Relaxed crystal structures

ScTi2PtN (Cmcm), relaxed in r2SCAN:
{"group": "Cmcm", "cell": {"a": 3.093, "b": 10.848, "c": 8.672}, "sites": [["Sc", "4c", 0, 0.0537, 0.25], ["Ti", "8f", 0, 0.375, 0.0487], ["Pt", "4c", 0, 0.758, 0.25], ["N", "4a", 0, 0, 0]]}

Sc2TiIr5B2 (P4/mbm), relaxed in r2SCAN:
{"group": "P4/mbm", "cell": {"a": 9.325, "c": 3.13}, "sites": [["Sc", "4g", 0.1757, 0.6757, 0], ["Ti", "2a", 0, 0, 0], ["Ir", "2c", 0, 0.5, 0.5], ["Ir", "8j", 0.071, 0.2172, 0.5], ["B", "4g", 0.3786, 0.8786, 0]]}

Sc2TiCo5B2 (P4/mbm), relaxed in r2SCAN:
{"group": "P4/mbm", "cell": {"a": 8.77, "c": 2.964}, "sites": [["Sc", "4g", 0.1756, 0.6756, 0], ["Ti", "2a", 0, 0, 0], ["Co", "2c", 0, 0.5, 0.5], ["Co", "8j", 0.069, 0.2234, 0.5], ["B", "4g", 0.3804, 0.8804, 0]]}

Sc2TiCo5B2 (P4/mbm), relaxed in PBEsol:
{"group": "P4/mbm", "cell": {"a": 8.683, "c": 2.945}, "sites": [["Sc", "4g", 0.1751, 0.6751, 0], ["Ti", "2a", 0, 0, 0], ["Co", "2c", 0, 0.5, 0.5], ["Co", "8j", 0.0695, 0.2228, 0.5], ["B", "4g", 0.3804, 0.8804, 0]]}

ScTiAs (P4/nmm), relaxed in r2SCAN:
{"group": "P4/nmm", "origin": 2, "cell": {"a": 3.831, "c": 7.297}, "sites": [["Sc", "2c", 0.25, 0.25, 0.3546], ["Ti", "2a", 0.75, 0.25, 0], ["As", "2c", 0.25, 0.25, 0.7381]]}

ScTiAs (I4/mmm), relaxed in r2SCAN:
{"group": "I4/mmm", "cell": {"a": 3.818, "c": 14.729}, "sites": [["Sc", "4e", 0, 0, 0.3232], ["Ti", "4c", 0, 0.5, 0], ["As", "4e", 0, 0, 0.133]]}
